Relaxed structures from a DFT study of Zr in place of Hf at the 180° domain wall on (110) in polar orthorhombic (Pca21) Hf0.5Zr0.5O2

They can include metastable forms and reference structures, such as a clean host or a free molecule. Learned potentials proposed many of the starting structures, and made any amorphous part.

The defect with the wall at one place (Hf35O144Zr37), relaxed in r2SCAN+rVV10:
216
Lattice="10.1258 0 0 5.0629 7.2776 0 0.0004 -2.2373 32.5797" pbc="T T T"
O 2.203 2.005 0.045
O 7.266 2.005 0.045
Zr 7.656 3.931 0.727
Zr 12.718 3.931 0.727
Zr 2.403 0.143 0.84
Zr 7.466 0.143 0.84
O 4.566 2.889 1.031
O 9.629 2.889 1.031
O 6.294 5.619 1.023
O 11.357 5.619 1.023
O 8.836 5.657 1.118
O 13.899 5.657 1.118
O 3.733 0.572 2.464
O 8.796 0.572 2.464
O 6.974 3.264 2.526
O 12.037 3.264 2.526
O 1.193 0.599 2.636
O 6.256 0.599 2.636
Hf 5.019 6.085 2.753
Hf 10.082 6.085 2.753
Hf 5.043 2.304 2.906
Hf 10.106 2.304 2.906
O 4.416 4.245 3.406
O 9.479 4.245 3.406
O 6.91 5.748 3.757
O 11.973 5.748 3.757
Zr 2.5 0.446 4.335
Zr 7.563 0.446 4.335
Zr 7.575 3.958 4.453
Zr 12.637 3.958 4.453
O 3.781 2.114 4.633
O 8.844 2.113 4.633
O 6.298 2.229 4.715
O 11.361 2.229 4.715
O 9.417 6.651 4.667
O 14.48 6.651 4.667
O 3.777 4.302 6.126
O 8.84 4.302 6.126
O 1.809 -0.167 6.164
O 6.872 -0.167 6.164
O 6.291 4.423 6.201
O 11.354 4.423 6.201
Hf 5.041 2.583 6.384
Hf 10.104 2.583 6.384
Hf 5.024 6.088 6.514
Hf 10.087 6.088 6.514
O 4.386 0.774 7.035
O 9.449 0.774 7.035
O 6.931 2.276 7.382
O 11.994 2.276 7.382
Zr 7.56 4.228 7.937
Zr 12.623 4.228 7.937
Zr 2.47 0.455 8.087
Zr 7.533 0.455 8.087
O 8.788 5.937 8.198
O 13.851 5.937 8.198
O 4.453 3.227 8.303
O 9.516 3.227 8.303
O 6.236 5.959 8.386
O 11.299 5.959 8.386
O 1.207 0.88 9.719
O 6.27 0.88 9.719
O 3.758 0.927 9.819
O 8.821 0.927 9.819
O 7.08 3.588 9.795
O 12.143 3.588 9.795
Hf 9.97 6.401 9.993
Hf 15.033 6.402 9.993
Hf 5.109 2.603 10.121
Hf 10.171 2.603 10.121
O 4.739 4.528 10.745
O 9.803 4.528 10.745
O 7.912 6.121 10.88
O 12.975 6.121 10.88
Zr 2.461 0.769 11.563
Zr 7.524 0.769 11.563
Zr 7.711 4.259 11.675
Zr 12.774 4.259 11.675
O 0.485 -0.271 11.866
O 5.548 -0.271 11.866
O 3.82 2.458 11.858
O 8.883 2.458 11.858
O 6.343 2.494 11.952
O 11.405 2.494 11.952
O 6.377 4.688 13.293
O 11.441 4.688 13.293
O 3.14 0.103 13.363
O 8.204 0.103 13.362
O 8.919 4.715 13.475
O 13.982 4.715 13.474
Hf 5.096 2.924 13.587
Hf 10.159 2.924 13.587
Hf 5.069 -0.855 13.739
Hf 10.132 -0.856 13.74
O 5.703 1.083 14.239
O 10.765 1.083 14.239
O 3.212 2.581 14.597
O 8.274 2.581 14.597
Zr 7.611 4.563 15.17
Zr 12.675 4.563 15.169
Zr 2.535 0.801 15.292
Zr 7.599 0.801 15.291
O 1.269 -1.047 15.464
O 6.332 -1.047 15.463
O 5.762 3.482 15.496
O 10.827 3.482 15.497
O 3.815 -0.92 15.557
O 8.878 -0.921 15.557
O 6.335 1.14 16.964
O 11.397 1.137 16.967
O 8.305 3.961 16.982
O 13.368 3.959 16.981
O 3.819 1.253 17.076
O 8.883 1.254 17.076
Hf 5.083 -0.579 17.214
Hf 10.145 -0.58 17.218
Hf 5.083 2.93 17.346
Hf 10.145 2.932 17.346
O 5.76 4.878 17.835
O 10.823 4.88 17.837
O 3.248 -0.9 18.271
O 8.305 -0.899 18.264
Zr 2.55 1.067 18.805
Zr 7.619 1.07 18.805
Zr 7.612 4.587 18.928
Zr 12.678 4.586 18.926
O 5.774 -0.011 19.139
O 10.829 -0.019 19.146
O 6.339 2.747 19.067
O 11.4 2.745 19.065
O 3.825 2.87 19.182
O 8.887 2.871 19.181
O 3.236 0.483 20.627
O 8.311 0.477 20.623
O 6.339 4.917 20.597
O 11.409 4.902 20.598
O 8.881 5.03 20.718
O 13.949 5.042 20.714
Hf 5.086 3.208 20.851
Hf 10.147 3.202 20.852
Zr 5.089 -0.56 20.977
Hf 10.148 -0.56 20.984
O 5.777 1.402 21.471
O 10.829 1.392 21.471
O 3.254 2.889 21.902
O 8.314 2.888 21.905
Zr 7.615 4.854 22.446
Zr 12.681 4.852 22.443
Zr 2.553 1.099 22.567
Zr 7.62 1.099 22.568
O 1.277 -0.742 22.702
O 6.345 -0.743 22.711
O 3.82 -0.619 22.83
O 8.89 -0.62 22.822
O 5.771 3.771 22.783
O 10.837 3.766 22.784
O 6.345 1.426 24.239
O 11.408 1.424 24.24
O 8.316 4.265 24.259
O 13.38 4.266 24.259
O 3.827 1.553 24.351
O 8.891 1.552 24.351
Hf 5.086 -0.284 24.49
Hf 10.149 -0.285 24.489
Hf 5.09 3.227 24.62
Hf 10.153 3.227 24.62
O 5.77 5.182 25.104
O 10.83 5.181 25.105
O 3.246 -0.594 25.536
O 8.308 -0.595 25.533
Zr 2.559 1.363 26.081
Zr 7.622 1.363 26.081
Zr 7.623 4.883 26.197
Zr 12.685 4.883 26.197
O 6.344 3.044 26.34
O 11.407 3.044 26.34
O 5.772 0.286 26.425
O 10.834 0.286 26.425
O 3.827 3.158 26.452
O 8.89 3.157 26.453
O 3.255 0.764 27.914
O 8.318 0.764 27.913
O 6.347 5.215 27.864
O 11.409 5.215 27.864
O 8.895 5.347 27.949
O 13.957 5.348 27.948
Hf 5.079 3.505 28.124
Hf 10.143 3.505 28.124
Hf 5.097 -0.266 28.257
Hf 10.159 -0.267 28.257
O 5.745 1.703 28.772
O 10.808 1.703 28.772
O 8.258 3.201 29.127
O 13.32 3.201 29.127
Zr 7.622 5.15 29.682
Zr 12.685 5.15 29.682
Zr 2.587 1.379 29.832
Zr 7.65 1.379 29.832
O 1.33 -0.416 29.939
O 6.393 -0.416 29.939
O 5.667 4.152 30.046
O 10.73 4.152 30.046
O 3.881 -0.395 30.135
O 8.944 -0.395 30.135
O 3.848 1.805 31.465
O 8.911 1.805 31.465
O 8.099 4.511 31.54
O 13.162 4.511 31.54
O 6.359 1.851 31.563
O 11.422 1.852 31.563
Hf 5.211 0.048 31.739
Hf 10.274 0.048 31.739
Hf 5.009 3.528 31.865
Hf 10.072 3.528 31.865
O 0.314 -1.827 32.489
O 5.377 -1.827 32.49

The defect with the wall at one place (Hf35O144Zr37), relaxed in r2SCAN+rVV10:
216
Lattice="10.1258 0 0 5.0629 7.2776 0 0.0004 -2.2373 32.5797" pbc="T T T"
O 2.262 2.01 0.036
O 7.325 2.01 0.035
Zr 7.713 3.935 0.719
Zr 12.776 3.935 0.719
Zr 2.462 0.148 0.831
Zr 7.525 0.148 0.83
O 4.626 2.895 1.022
O 9.689 2.895 1.022
O 6.353 5.624 1.014
O 11.416 5.624 1.014
O 8.894 5.66 1.108
O 13.957 5.66 1.108
O 3.796 0.576 2.449
O 8.859 0.576 2.449
O 7.033 3.268 2.518
O 12.097 3.269 2.519
O 1.254 0.603 2.631
O 6.317 0.603 2.63
Hf 5.078 6.09 2.743
Hf 10.14 6.09 2.743
Hf 5.105 2.31 2.895
Hf 10.168 2.31 2.895
O 4.471 4.249 3.396
O 9.534 4.249 3.394
O 6.962 5.747 3.753
O 12.025 5.747 3.753
Zr 2.562 0.452 4.326
Zr 7.624 0.451 4.325
Zr 7.637 3.966 4.447
Zr 12.701 3.967 4.448
O 3.842 2.119 4.62
O 8.904 2.119 4.619
O 6.359 2.245 4.713
O 11.422 2.246 4.713
O 9.474 6.648 4.652
O 14.536 6.648 4.653
O 1.868 -0.15 6.138
O 6.931 -0.153 6.137
O 3.84 4.302 6.123
O 8.902 4.306 6.12
O 6.354 4.42 6.232
O 11.418 4.418 6.232
Hf 5.092 2.585 6.375
Hf 10.153 2.587 6.37
Hf 5.091 6.098 6.502
Hf 10.154 6.096 6.502
O 4.414 0.766 6.992
O 9.477 0.768 6.993
O 6.931 2.267 7.421
O 11.988 2.266 7.427
Zr 7.617 4.235 7.961
Zr 12.687 4.233 7.961
Zr 2.562 0.475 8.084
Zr 7.622 0.474 8.082
O 8.898 5.913 8.223
O 13.962 5.911 8.221
O 4.407 3.147 8.303
O 9.463 3.155 8.295
O 6.349 6.037 8.338
O 11.412 6.036 8.338
O 3.835 0.805 9.753
O 8.891 0.79 9.754
O 6.926 3.643 9.78
O 12.002 3.649 9.783
O 1.294 0.919 9.875
O 6.351 0.93 9.87
Hf 5.09 6.368 10.009
Hf 10.152 6.374 10.007
Hf 5.089 2.606 10.14
Zr 10.148 2.606 10.133
O 4.408 4.558 10.627
O 9.46 4.568 10.627
O 6.922 6.054 11.061
O 11.983 6.055 11.059
Zr 2.56 0.742 11.602
Zr 7.619 0.739 11.599
Zr 7.617 4.264 11.724
Zr 12.684 4.264 11.723
O 4.402 -0.34 11.939
O 9.463 -0.345 11.94
O 3.835 2.424 11.858
O 8.893 2.422 11.868
O 6.348 2.546 11.978
O 11.417 2.547 11.987
O 1.858 0.154 13.416
O 6.921 0.154 13.415
O 8.892 4.592 13.395
O 13.956 4.59 13.396
O 6.347 4.718 13.507
O 11.41 4.719 13.507
Hf 5.088 2.881 13.645
Hf 10.151 2.882 13.646
Hf 5.084 -0.885 13.777
Hf 10.147 -0.885 13.777
O 4.404 1.07 14.26
O 9.47 1.07 14.262
O 6.929 2.572 14.69
O 11.991 2.572 14.693
Zr 7.616 4.529 15.237
Zr 12.678 4.529 15.237
Zr 2.551 0.771 15.353
Zr 7.615 0.771 15.353
O 8.894 6.21 15.496
O 13.956 6.21 15.496
O 1.284 -0.955 15.609
O 6.347 -0.954 15.608
O 4.403 3.452 15.581
O 9.465 3.452 15.581
O 3.828 1.103 17.02
O 8.891 1.103 17.02
O 6.343 1.236 17.104
O 11.406 1.236 17.105
O 6.919 3.93 17.07
O 11.982 3.93 17.07
Hf 5.095 -0.607 17.28
Hf 10.158 -0.607 17.281
Hf 5.078 2.899 17.413
Hf 10.141 2.9 17.413
O 4.43 4.869 17.928
O 9.493 4.869 17.928
O 1.917 -0.911 18.283
O 6.98 -0.911 18.283
Zr 2.553 1.039 18.838
Zr 7.615 1.039 18.838
Zr 7.587 4.545 18.988
Zr 12.65 4.545 18.988
O 3.781 2.75 19.095
O 8.844 2.75 19.095
O 4.508 0.04 19.202
O 9.571 0.04 19.202
O 6.294 2.771 19.291
O 11.357 2.771 19.291
O 6.327 4.971 20.621
O 11.389 4.971 20.621
O 2.075 0.399 20.696
O 7.138 0.4 20.696
O 8.878 5.018 20.719
O 13.941 5.018 20.719
Hf 4.964 3.214 20.895
Hf 10.027 3.214 20.895
Hf 5.166 -0.584 21.02
Hf 10.229 -0.584 21.021
O 4.797 1.34 21.646
O 9.86 1.339 21.645
O 7.971 2.934 21.781
O 13.034 2.934 21.781
Zr 7.582 4.86 22.463
Zr 12.645 4.86 22.463
Zr 2.708 1.072 22.576
Zr 7.771 1.072 22.576
O 3.88 -0.73 22.759
O 8.943 -0.73 22.759
O 5.608 3.817 22.767
O 10.671 3.817 22.767
O 1.338 -0.692 22.853
O 6.401 -0.692 22.853
O 6.441 1.5 24.2
O 11.504 1.5 24.2
O 8.263 4.193 24.261
O 13.326 4.193 24.261
O 3.918 1.528 24.372
O 8.981 1.528 24.372
Hf 5.155 -0.264 24.489
Hf 10.218 -0.264 24.489
Hf 5.131 3.233 24.642
Hf 10.194 3.233 24.642
O 5.758 5.174 25.141
O 10.821 5.174 25.141
O 3.264 -0.601 25.493
O 8.327 -0.601 25.493
Zr 2.611 1.374 26.071
Zr 7.674 1.375 26.07
Zr 7.662 4.886 26.189
Zr 12.725 4.886 26.189
O 5.82 0.302 26.403
O 10.883 0.302 26.403
O 6.393 3.042 26.368
O 11.456 3.042 26.368
O 3.876 3.158 26.451
O 8.939 3.158 26.451
O 3.302 0.761 27.899
O 8.365 0.761 27.899
O 6.397 5.231 27.862
O 11.46 5.231 27.862
O 8.946 5.352 27.937
O 14.009 5.352 27.937
Hf 5.133 3.512 28.12
Hf 10.196 3.512 28.119
Hf 5.15 -0.261 28.249
Hf 10.213 -0.261 28.249
O 5.789 1.703 28.77
O 10.852 1.703 28.77
O 8.306 3.205 29.118
O 13.369 3.205 29.118
Zr 7.677 5.157 29.672
Zr 12.74 5.157 29.673
Zr 2.641 1.384 29.822
Zr 7.704 1.384 29.822
O 1.386 -0.412 29.933
O 6.449 -0.412 29.933
O 5.721 4.156 30.038
O 10.784 4.156 30.038
O 3.938 -0.39 30.122
O 9.001 -0.39 30.121
O 3.904 1.808 31.455
O 8.967 1.808 31.454
O 8.157 4.517 31.53
O 13.22 4.516 31.53
O 6.416 1.856 31.555
O 11.479 1.856 31.554
Hf 5.267 0.053 31.729
Hf 10.33 0.053 31.729
Hf 5.065 3.532 31.857
Hf 10.128 3.532 31.857
O 0.371 -1.821 32.48
O 5.435 -1.821 32.48

The defect with the wall at one place (Hf35O144Zr37), relaxed in r2SCAN+rVV10:
216
Lattice="10.1258 0 0 5.0629 7.2776 0 0.0004 -2.2373 32.5797" pbc="T T T"
O 2.204 2.004 0.045
O 7.267 2.004 0.044
Zr 7.656 3.93 0.727
Zr 12.718 3.93 0.727
Zr 2.402 0.142 0.84
Zr 7.465 0.142 0.84
O 4.567 2.888 1.031
O 9.63 2.888 1.031
O 6.294 5.618 1.023
O 11.357 5.617 1.023
O 8.836 5.656 1.117
O 13.899 5.656 1.117
O 3.733 0.571 2.463
O 8.796 0.571 2.463
O 6.974 3.264 2.525
O 12.037 3.264 2.526
O 1.193 0.598 2.636
O 6.256 0.598 2.636
Hf 5.019 6.084 2.753
Hf 10.082 6.084 2.753
Hf 5.043 2.303 2.906
Hf 10.106 2.303 2.906
O 4.416 4.245 3.405
O 9.479 4.245 3.405
O 6.91 5.748 3.757
O 11.973 5.748 3.757
Zr 2.5 0.445 4.334
Zr 7.563 0.445 4.334
Zr 7.575 3.957 4.452
Zr 12.638 3.957 4.453
O 3.781 2.113 4.632
O 8.844 2.113 4.632
O 6.298 2.229 4.715
O 11.361 2.229 4.715
O 14.48 6.65 4.667
O 9.417 6.65 4.667
O 3.777 4.302 6.126
O 8.84 4.302 6.126
O 1.809 -0.168 6.164
O 6.872 -0.167 6.164
O 6.292 4.423 6.201
O 11.355 4.423 6.201
Hf 5.041 2.583 6.383
Hf 10.104 2.583 6.384
Hf 5.025 6.088 6.514
Hf 10.088 6.088 6.514
O 4.385 0.774 7.035
O 9.448 0.774 7.034
O 6.931 2.276 7.382
O 11.994 2.276 7.382
Zr 7.561 4.228 7.936
Zr 12.624 4.228 7.937
Zr 2.471 0.455 8.087
Zr 7.534 0.455 8.087
O 8.789 5.937 8.198
O 13.852 5.937 8.197
O 4.453 3.227 8.303
O 9.516 3.227 8.303
O 6.237 5.959 8.386
O 11.3 5.959 8.386
O 1.208 0.879 9.719
O 6.271 0.879 9.719
O 3.758 0.927 9.82
O 8.822 0.927 9.819
O 7.079 3.589 9.794
O 12.143 3.587 9.794
Hf 9.971 6.402 9.993
Hf 15.033 6.401 9.993
Hf 5.108 2.603 10.121
Hf 10.172 2.603 10.121
O 4.738 4.527 10.744
O 9.803 4.527 10.744
O 7.913 6.122 10.881
O 12.975 6.121 10.88
Zr 2.46 0.769 11.565
Zr 7.524 0.769 11.564
Zr 7.712 4.26 11.674
Zr 12.773 4.26 11.674
O 0.484 -0.271 11.867
O 5.548 -0.271 11.867
O 3.82 2.458 11.859
O 8.883 2.458 11.858
O 6.343 2.494 11.951
O 11.405 2.494 11.953
O 6.379 4.69 13.29
O 11.441 4.687 13.294
O 3.141 0.104 13.364
O 8.204 0.101 13.363
O 8.921 4.715 13.474
O 13.982 4.714 13.474
Hf 5.097 2.924 13.582
Hf 10.158 2.923 13.588
Hf 5.069 -0.854 13.74
Hf 10.133 -0.857 13.74
O 5.705 1.085 14.241
O 10.766 1.083 14.24
O 3.217 2.58 14.605
O 8.275 2.58 14.598
Zr 7.615 4.565 15.169
Zr 12.672 4.563 15.169
Zr 2.535 0.799 15.295
Zr 7.6 0.798 15.293
O 1.27 -1.048 15.465
O 6.331 -1.049 15.464
O 5.767 3.49 15.489
O 10.823 3.481 15.498
O 3.816 -0.921 15.558
O 8.878 -0.922 15.558
O 6.338 1.123 16.97
O 11.395 1.138 16.969
O 8.3 3.958 16.984
O 13.351 3.964 16.987
O 3.811 1.243 17.083
O 8.88 1.253 17.079
Hf 5.08 -0.584 17.223
Hf 10.144 -0.577 17.221
Zr 5.084 2.93 17.342
Hf 10.143 2.931 17.349
O 5.763 4.886 17.843
O 10.815 4.877 17.843
O 3.242 -0.902 18.273
O 8.307 -0.901 18.271
Zr 2.548 1.067 18.812
Zr 7.615 1.064 18.811
Zr 7.614 4.587 18.933
Zr 12.673 4.588 18.932
O 6.34 2.744 19.08
O 11.398 2.745 19.07
O 5.768 -0.021 19.152
O 10.828 -0.016 19.151
O 3.817 2.87 19.193
O 8.886 2.869 19.184
O 3.25 0.476 20.628
O 8.312 0.477 20.627
O 6.34 4.916 20.601
O 11.403 4.914 20.602
O 8.887 5.039 20.72
O 13.949 5.04 20.72
Hf 5.085 3.204 20.855
Hf 10.148 3.203 20.854
Hf 5.085 -0.561 20.987
Hf 10.148 -0.561 20.987
O 5.768 1.391 21.474
O 10.834 1.392 21.471
O 3.251 2.888 21.906
O 8.313 2.888 21.902
Zr 7.617 4.853 22.445
Zr 12.68 4.853 22.445
Zr 2.556 1.098 22.567
Zr 7.618 1.098 22.567
O 1.279 -0.744 22.705
O 6.342 -0.744 22.705
O 3.826 -0.621 22.826
O 8.889 -0.62 22.825
O 5.774 3.766 22.784
O 10.836 3.766 22.784
O 6.346 1.423 24.241
O 11.409 1.423 24.241
O 8.317 4.264 24.259
O 13.381 4.265 24.26
O 3.828 1.551 24.351
O 8.891 1.551 24.35
Hf 5.088 -0.286 24.49
Hf 10.151 -0.286 24.49
Hf 5.091 3.225 24.621
Hf 10.154 3.225 24.621
O 5.77 5.18 25.105
O 10.833 5.18 25.105
O 3.246 -0.596 25.534
O 8.309 -0.595 25.534
Zr 2.56 1.362 26.081
Zr 7.623 1.362 26.081
Zr 7.623 4.882 26.196
Zr 12.686 4.882 26.197
O 6.345 3.043 26.34
O 11.408 3.043 26.34
O 5.772 0.285 26.425
O 10.835 0.285 26.425
O 3.828 3.156 26.453
O 8.891 3.156 26.453
O 3.256 0.762 27.914
O 8.319 0.762 27.914
O 6.348 5.214 27.864
O 11.41 5.214 27.864
O 8.896 5.346 27.948
O 13.958 5.346 27.948
Hf 5.081 3.503 28.124
Hf 10.144 3.503 28.124
Hf 5.097 -0.268 28.258
Hf 10.16 -0.268 28.258
O 5.745 1.702 28.772
O 10.808 1.702 28.772
O 8.258 3.2 29.127
O 13.321 3.2 29.127
Zr 7.623 5.149 29.682
Zr 12.686 5.149 29.682
Zr 2.588 1.378 29.832
Zr 7.65 1.378 29.832
O 1.331 -0.417 29.939
O 6.394 -0.417 29.939
O 5.667 4.151 30.046
O 10.73 4.151 30.046
O 3.881 -0.396 30.135
O 8.944 -0.396 30.135
O 3.848 1.804 31.464
O 8.911 1.804 31.464
O 8.099 4.51 31.54
O 13.162 4.509 31.54
O 6.36 1.851 31.563
O 11.423 1.851 31.562
Hf 5.211 0.047 31.739
Hf 10.274 0.047 31.739
Hf 5.009 3.527 31.864
Hf 10.072 3.527 31.864
O 0.313 -1.827 32.489
O 5.377 -1.827 32.49

The defect with the wall at one place (Hf35O144Zr37), relaxed in r2SCAN+rVV10:
216
Lattice="10.1258 0 0 5.0629 7.2776 0 0.0004 -2.2373 32.5797" pbc="T T T"
O 2.206 2.004 0.046
O 7.269 2.004 0.045
Zr 7.657 3.93 0.729
Zr 12.72 3.93 0.729
Zr 2.405 0.142 0.84
Zr 7.468 0.142 0.84
O 4.57 2.89 1.032
O 9.633 2.89 1.032
O 6.296 5.618 1.023
O 11.359 5.618 1.023
O 8.838 5.655 1.117
O 13.901 5.655 1.117
O 3.739 0.572 2.459
O 8.801 0.572 2.459
O 6.976 3.263 2.529
O 12.039 3.264 2.529
O 1.196 0.598 2.639
O 6.259 0.598 2.639
Hf 5.02 6.084 2.752
Hf 10.083 6.084 2.752
Hf 5.047 2.305 2.905
Hf 10.11 2.305 2.906
O 4.413 4.244 3.406
O 9.476 4.244 3.406
O 6.905 5.742 3.761
O 11.967 5.742 3.761
Zr 2.504 0.447 4.333
Zr 7.567 0.447 4.333
Zr 7.579 3.961 4.458
Zr 12.642 3.961 4.458
O 3.783 2.114 4.631
O 8.846 2.114 4.631
O 6.299 2.24 4.722
O 11.362 2.24 4.722
O 9.415 6.642 4.662
O 14.477 6.642 4.662
O 1.81 -0.156 6.145
O 6.873 -0.156 6.145
O 3.778 4.299 6.137
O 8.841 4.299 6.137
O 6.296 4.416 6.238
O 11.359 4.416 6.238
Hf 5.034 2.582 6.385
Hf 10.097 2.582 6.385
Hf 5.031 6.091 6.512
Hf 10.094 6.091 6.512
O 4.361 0.763 7.003
O 9.424 0.763 7.003
O 6.88 2.268 7.424
O 11.944 2.268 7.424
Zr 7.561 4.228 7.971
Zr 12.624 4.228 7.971
Zr 2.499 0.468 8.086
Zr 7.562 0.468 8.086
O 8.839 5.907 8.235
O 13.902 5.907 8.234
O 4.349 3.15 8.317
O 9.412 3.149 8.317
O 6.29 6.02 8.339
O 11.354 6.02 8.34
O 3.771 0.802 9.755
O 8.834 0.801 9.756
O 1.224 0.933 9.838
O 6.287 0.933 9.837
O 6.863 3.627 9.804
O 11.926 3.627 9.804
Hf 5.038 6.368 10.014
Hf 10.101 6.369 10.014
Hf 5.022 2.597 10.149
Hf 10.085 2.596 10.15
O 4.374 4.566 10.664
O 9.437 4.566 10.664
O 6.925 6.065 11.014
O 11.987 6.064 11.016
Zr 2.495 0.735 11.573
Zr 7.559 0.735 11.572
Zr 7.531 4.243 11.722
Zr 12.592 4.243 11.723
O 3.724 2.447 11.831
O 8.786 2.447 11.831
O 4.451 -0.262 11.936
O 9.514 -0.263 11.936
O 6.237 2.468 12.024
O 11.299 2.468 12.026
O 2.016 0.097 13.43
O 7.079 0.095 13.429
O 6.27 4.669 13.351
O 11.33 4.668 13.355
O 8.82 4.715 13.454
O 13.883 4.714 13.452
Hf 4.907 2.911 13.624
Hf 9.967 2.911 13.63
Hf 0.044 -0.887 13.756
Hf 5.106 -0.886 13.756
O 4.741 1.039 14.382
O 9.798 1.036 14.379
O 2.85 2.631 14.518
O 7.908 2.631 14.518
Zr 7.525 4.559 15.199
Zr 12.584 4.557 15.198
Zr 2.645 0.77 15.312
Zr 7.709 0.766 15.31
O 3.819 -1.031 15.493
O 8.882 -1.033 15.494
O 5.545 3.529 15.495
O 10.605 3.517 15.502
O 1.278 -0.995 15.588
O 6.339 -0.998 15.587
O 6.382 1.184 16.932
O 11.438 1.199 16.931
O 8.194 3.888 17.001
O 13.246 3.893 17.002
O 3.85 1.216 17.112
O 8.918 1.225 17.11
Hf 5.093 -0.569 17.225
Hf 10.158 -0.562 17.224
Zr 5.075 2.933 17.373
Hf 10.13 2.933 17.378
O 5.705 4.88 17.884
O 10.757 4.871 17.883
O 3.21 -0.91 18.24
O 8.276 -0.91 18.238
Zr 2.547 1.074 18.81
Zr 7.612 1.071 18.809
Zr 7.601 4.588 18.936
Zr 12.659 4.588 18.933
O 5.761 -0.007 19.136
O 10.821 -0.002 19.136
O 6.337 2.74 19.115
O 11.393 2.741 19.104
O 3.81 2.867 19.201
O 8.879 2.867 19.194
O 3.24 0.469 20.622
O 8.302 0.469 20.622
O 6.333 4.928 20.607
O 11.396 4.926 20.607
O 8.882 5.041 20.718
O 13.944 5.041 20.718
Hf 5.082 3.208 20.86
Hf 10.145 3.207 20.858
Hf 5.082 -0.558 20.986
Hf 10.145 -0.558 20.986
O 5.755 1.387 21.481
O 10.821 1.388 21.478
O 3.242 2.889 21.906
O 8.305 2.888 21.903
Zr 7.615 4.856 22.445
Zr 12.678 4.856 22.445
Zr 2.552 1.098 22.567
Zr 7.614 1.098 22.567
O 1.276 -0.743 22.708
O 6.339 -0.744 22.708
O 3.826 -0.619 22.822
O 8.888 -0.618 22.821
O 5.771 3.767 22.786
O 10.833 3.767 22.786
O 6.345 1.425 24.241
O 11.408 1.424 24.241
O 8.89 1.552 24.35
O 8.316 4.266 24.26
O 13.38 4.267 24.26
O 3.827 1.551 24.351
Hf 5.087 -0.285 24.49
Hf 10.149 -0.284 24.49
Hf 5.089 3.226 24.623
Hf 10.152 3.226 24.622
O 5.768 5.181 25.106
O 10.831 5.181 25.106
O 3.245 -0.595 25.533
O 8.307 -0.594 25.533
Zr 2.559 1.363 26.081
Zr 7.622 1.363 26.081
Zr 7.622 4.882 26.196
Zr 12.686 4.883 26.196
O 6.344 3.043 26.341
O 11.407 3.043 26.341
O 5.771 0.286 26.425
O 10.834 0.286 26.425
O 3.827 3.156 26.453
O 8.89 3.156 26.453
O 3.255 0.762 27.914
O 8.318 0.762 27.914
O 6.347 5.215 27.865
O 11.41 5.215 27.865
O 8.895 5.347 27.948
O 13.958 5.347 27.948
Hf 5.08 3.504 28.124
Hf 10.143 3.504 28.124
Hf 5.097 -0.267 28.258
Hf 10.16 -0.267 28.258
O 5.745 1.702 28.772
O 10.808 1.702 28.772
O 8.258 3.2 29.127
O 13.321 3.2 29.127
Zr 7.623 5.15 29.682
Zr 12.686 5.15 29.682
Zr 2.588 1.379 29.832
Zr 7.651 1.379 29.832
O 1.332 -0.417 29.94
O 6.394 -0.417 29.94
O 5.668 4.151 30.046
O 10.731 4.151 30.046
O 3.882 -0.396 30.135
O 8.945 -0.396 30.135
O 3.849 1.804 31.465
O 8.912 1.804 31.465
O 8.101 4.51 31.54
O 13.164 4.51 31.539
O 6.361 1.851 31.563
O 11.424 1.851 31.563
Hf 5.212 0.047 31.739
Hf 10.275 0.047 31.739
Hf 5.01 3.527 31.865
Hf 10.073 3.527 31.865
O 0.316 -1.827 32.489
O 5.379 -1.827 32.489
